Relaxed structures: R-3m Ge4As2Te7(0001) on Pnnm FeP2(010)

6 cells of Ge4As2Te7(0001) on 7 of FeP2(010), with [10-10] along [10-2]; the film is strained by +4.7% and +0.0% in the plane and −1.5% along its normal. The learned potential PET-MAD placed the film on the substrate, for up to three pairs of terminations. DFT then relaxed up to 6 Å on each side of the interface, with the rest of the substrate held and the rest of the film rigid, and the same atoms of each slab alone.

The interface (12 As, 56 Fe, 24 Ge, 112 P and 42 Te atoms), relaxed in r2SCAN+rVV10:
246
Lattice="-5.4215 4.9182 0 -8.1323 -9.8365 0 0 0 57.6" pbc="T T F"
P -10.842 -5.731 6.912
P -8.131 -5.731 6.912
P -5.42 -5.731 6.912
P -8.131 -0.813 6.912
P -5.42 -0.813 6.912
P -2.709 -0.813 6.912
P -5.42 4.105 6.912
Fe -9.489 -7.296 7.747
Fe -6.778 -7.296 7.747
Fe -9.489 -2.378 7.747
Fe -6.778 -2.378 7.747
Fe -4.067 -2.378 7.747
Fe -6.778 2.54 7.747
Fe -4.067 2.54 7.747
P -8.132 -8.938 8.358
P -10.842 -4.019 8.358
P -8.132 -4.019 8.358
P -5.421 -4.019 8.358
P -8.132 0.899 8.358
P -5.421 0.899 8.358
P -2.71 0.899 8.358
P -9.488 -6.527 9.729
P -6.777 -6.527 9.729
P -9.488 -1.609 9.729
P -6.777 -1.609 9.729
P -4.066 -1.609 9.729
P -1.356 -1.609 9.729
P -4.066 3.309 9.729
Fe -8.132 -9.831 10.445
Fe -10.842 -4.913 10.445
Fe -8.132 -4.913 10.445
Fe -5.421 -4.913 10.445
Fe -8.132 0.005 10.445
Fe -5.421 0.005 10.445
Fe -2.71 0.005 10.445
P -9.487 -8.23 11.174
P -12.197 -3.312 11.174
P -9.487 -3.312 11.174
P -6.776 -3.312 11.174
P -4.065 -3.312 11.174
P -6.776 1.606 11.174
P -4.065 1.606 11.174
P -10.843 -5.758 12.5
P -8.132 -5.758 12.5
P -5.421 -5.758 12.5
P -8.132 -0.84 12.5
P -5.421 -0.84 12.5
P -2.711 -0.84 12.5
P -5.421 4.078 12.5
Fe -9.488 -7.377 13.235
Fe -6.777 -7.377 13.235
Fe -9.488 -2.459 13.235
Fe -6.777 -2.459 13.235
Fe -4.066 -2.459 13.235
Fe -6.777 2.459 13.235
Fe -4.066 2.459 13.235
P -8.132 -8.996 13.97
P -10.843 -4.078 13.97
P -8.132 -4.078 13.97
P -5.421 -4.078 13.97
P -8.132 0.84 13.97
P -5.421 0.84 13.97
P -2.711 0.84 13.97
P -9.488 -6.537 15.311
P -6.777 -6.537 15.311
P -9.488 -1.619 15.311
P -6.777 -1.619 15.311
P -4.066 -1.619 15.311
P -1.355 -1.619 15.311
P -4.066 3.299 15.311
Fe -10.843 -4.918 16.046
Fe -8.132 -4.918 16.046
Fe -5.421 -4.918 16.046
Fe -8.132 0 16.046
Fe -5.421 0 16.046
Fe -2.711 0 16.046
Fe 0 0 16.046
P -9.488 -8.217 16.78
P -12.198 -3.299 16.78
P -9.488 -3.299 16.78
P -6.777 -3.299 16.78
P -4.066 -3.299 16.78
P -6.777 1.619 16.78
P -4.066 1.619 16.78
P -10.843 -5.758 18.122
P -8.132 -5.758 18.122
P -5.421 -5.758 18.122
P -8.132 -0.84 18.122
P -5.421 -0.84 18.122
P -2.711 -0.84 18.122
P -5.421 4.078 18.122
Fe -9.488 -7.377 18.856
Fe -6.777 -7.377 18.856
Fe -9.488 -2.459 18.856
Fe -6.777 -2.459 18.856
Fe -4.066 -2.459 18.856
Fe -6.777 2.459 18.856
Fe -4.066 2.459 18.856
P -8.132 -8.996 19.591
P -10.843 -4.078 19.591
P -8.132 -4.078 19.591
P -5.421 -4.078 19.591
P -8.132 0.84 19.591
P -5.421 0.84 19.591
P -2.711 0.84 19.591
P -9.488 -6.537 20.932
P -6.777 -6.537 20.932
P -9.488 -1.619 20.932
P -6.777 -1.619 20.932
P -4.066 -1.619 20.932
P -1.355 -1.619 20.932
P -4.066 3.299 20.932
Fe -10.843 -4.918 21.667
Fe -8.132 -4.918 21.667
Fe -5.421 -4.918 21.667
Fe -8.132 0 21.667
Fe -5.421 0 21.667
Fe -2.711 0 21.667
Fe 0 0 21.667
P -9.488 -8.217 22.401
P -12.198 -3.299 22.401
P -9.488 -3.299 22.401
P -6.777 -3.299 22.401
P -4.066 -3.299 22.401
P -6.777 1.619 22.401
P -4.066 1.619 22.401
P -10.844 -5.783 23.729
P -8.132 -5.778 23.721
P -5.428 -5.759 23.74
P -8.139 -0.847 23.727
P -5.425 -0.845 23.745
P -2.709 -0.85 23.747
P -5.415 4.06 23.74
Fe -9.488 -7.388 24.465
Fe -6.773 -7.382 24.47
Fe -9.496 -2.451 24.463
Fe -6.782 -2.454 24.462
Fe -4.071 -2.459 24.507
Fe -4.066 2.435 24.504
Fe -6.771 2.459 24.481
P -8.121 -8.989 25.196
P -10.839 -4.077 25.176
P -8.136 -4.075 25.165
P -5.44 -4.064 25.216
P -8.136 0.847 25.196
P -5.436 0.831 25.232
P -2.699 0.83 25.226
P -9.476 -6.526 26.512
P -9.521 -1.576 26.532
P -6.831 -1.616 26.514
P -1.331 -1.597 26.543
P -6.766 -6.536 26.565
P -4.067 -1.568 26.603
P -4.063 3.343 26.574
Fe -8.135 -4.886 27.137
Fe -8.106 -9.751 27.202
Fe -10.806 -4.876 27.158
Fe -8.158 0.05 27.189
Fe -5.458 -4.853 27.253
Fe -5.493 0.002 27.315
Fe -2.663 0.031 27.302
P -4.079 1.562 27.924
P -9.482 -8.136 28.006
P -12.094 -3.308 28.028
P -9.456 -3.263 27.957
P -6.882 -3.283 27.991
P -4.088 -3.311 27.965
P -6.843 1.625 28.012
Te -6.121 -0.956 29.746
Te -2.095 -0.951 29.721
Te -5.741 -5.24 30.252
As -4.114 -2.692 30.257
Te -3.963 2.53 30.33
Te -8.168 -8.101 30.582
Te -9.791 -4.221 30.576
As -5.974 1.181 31.451
As -2.27 0.875 31.787
As -9.314 -1.314 31.864
As -8.04 -5.494 32.151
As -11.937 -4.49 32.278
Te -4.821 -0.101 33.542
Te -8.838 0.684 33.65
Te -6.149 3.971 33.748
Te -10.126 -6.583 33.822
Te -7.419 -3.331 33.752
Te -11.411 -2.395 33.815
Ge -8.339 -8.043 35.352
Ge -5.628 -4.764 35.352
Ge -9.694 -3.944 35.352
Ge -2.917 -1.485 35.352
Ge -6.984 -0.665 35.352
Ge -4.273 2.614 35.352
Te -7.89 -5.891 37.143
Te -11.956 -5.071 37.143
Te -5.179 -2.612 37.143
Te -9.245 -1.792 37.143
Te -2.468 0.667 37.143
Te -6.534 1.487 37.143
Ge -6.093 -7.263 38.809
Ge -10.159 -6.443 38.809
Ge -3.382 -3.984 38.809
Ge -7.449 -3.164 38.809
Ge -0.672 -0.705 38.809
Ge -4.738 0.114 38.809
Te -8.352 -8.336 40.578
Te -5.641 -5.057 40.578
Te -9.708 -4.238 40.578
Te -2.931 -1.779 40.578
Te -6.997 -0.959 40.578
Te -4.286 2.32 40.578
Ge -7.886 -5.613 42.303
Ge -11.952 -4.793 42.303
Ge -5.175 -2.334 42.303
Ge -9.242 -1.514 42.303
Ge -2.465 0.945 42.303
Ge -6.531 1.765 42.303
Te -10.132 -6.706 44.02
Te -7.422 -3.427 44.02
Te -11.488 -2.607 44.02
Te -4.711 -0.148 44.02
Te -8.777 0.672 44.02
Te -6.066 3.951 44.02
Ge -8.371 -8.039 45.793
Ge -5.66 -4.761 45.793
Ge -9.726 -3.941 45.793
Ge -2.949 -1.482 45.793
Ge -7.016 -0.662 45.793
Ge -4.305 2.617 45.793
Te -7.925 -5.875 47.457
Te -11.991 -5.055 47.457
Te -5.214 -2.596 47.457
Te -9.28 -1.776 47.457
Te -2.504 0.683 47.457
Te -6.57 1.502 47.457
As -6.213 -7.287 49.281
As -10.279 -6.467 49.281
As -3.502 -4.008 49.281
As -7.568 -3.188 49.281
As -0.791 -0.729 49.281
As -4.857 0.091 49.281
Te -8.428 -8.367 50.777
Te -5.717 -5.088 50.777
Te -9.783 -4.269 50.777
Te -3.006 -1.809 50.777
Te -7.072 -0.99 50.777
Te -4.362 2.289 50.777

The strained slab of R-3m Ge4As2Te7(0001) alone (12 As, 24 Ge and 42 Te atoms), relaxed in r2SCAN+rVV10:
78
Lattice="-5.4215 4.9182 0 -8.1323 -9.8365 0 0 0 33.6" pbc="T T F"
Te -8.303 -8.111 6.566
Te -5.592 -4.832 6.566
Te -9.658 -4.013 6.566
Te -2.881 -1.554 6.566
Te -6.947 -0.734 6.566
Te -4.237 2.545 6.566
As -7.839 -5.334 8.073
As -11.906 -4.514 8.073
As -5.129 -2.055 8.073
As -9.195 -1.235 8.073
As -2.418 1.224 8.073
As -6.484 2.044 8.073
Te -10.155 -6.567 9.934
Te -7.444 -3.288 9.934
Te -11.511 -2.469 9.934
Te -4.734 -0.01 9.934
Te -8.8 0.81 9.934
Te -6.089 4.089 9.934
Ge -8.37 -7.997 11.586
Ge -5.659 -4.719 11.586
Ge -9.725 -3.899 11.586
Ge -2.948 -1.44 11.586
Ge -7.014 -0.62 11.586
Ge -4.303 2.659 11.586
Te -7.92 -5.846 13.377
Te -11.987 -5.026 13.377
Te -5.21 -2.567 13.377
Te -9.276 -1.747 13.377
Te -2.499 0.712 13.377
Te -6.565 1.532 13.377
Ge -6.124 -7.218 15.044
Ge -10.19 -6.398 15.044
Ge -3.413 -3.939 15.044
Ge -7.479 -3.119 15.044
Ge -0.702 -0.66 15.044
Ge -4.769 0.16 15.044
Te -8.383 -8.291 16.812
Te -5.672 -5.012 16.812
Te -9.738 -4.193 16.812
Te -2.961 -1.733 16.812
Te -7.027 -0.914 16.812
Te -4.317 2.365 16.812
Ge -7.917 -5.567 18.537
Ge -11.983 -4.748 18.537
Ge -5.206 -2.288 18.537
Ge -9.272 -1.469 18.537
Ge -2.495 0.99 18.537
Ge -6.561 1.81 18.537
Te -10.163 -6.661 20.254
Te -7.452 -3.382 20.254
Te -11.518 -2.562 20.254
Te -4.742 -0.103 20.254
Te -8.808 0.717 20.254
Te -6.097 3.996 20.254
Ge -8.402 -7.994 22.027
Ge -5.691 -4.715 22.027
Ge -9.757 -3.896 22.027
Ge -2.98 -1.437 22.027
Ge -7.046 -0.617 22.027
Ge -4.335 2.662 22.027
Te -7.956 -5.83 23.691
Te -12.022 -5.01 23.691
Te -5.245 -2.551 23.691
Te -9.311 -1.731 23.691
Te -2.534 0.728 23.691
Te -6.601 1.547 23.691
As -6.243 -7.242 25.515
As -10.309 -6.422 25.515
As -3.533 -3.963 25.515
As -7.599 -3.143 25.515
As -0.822 -0.684 25.515
As -4.888 0.136 25.515
Te -8.459 -8.322 27.011
Te -5.748 -5.043 27.011
Te -9.814 -4.223 27.011
Te -3.037 -1.764 27.011
Te -7.103 -0.945 27.011
Te -4.392 2.334 27.011
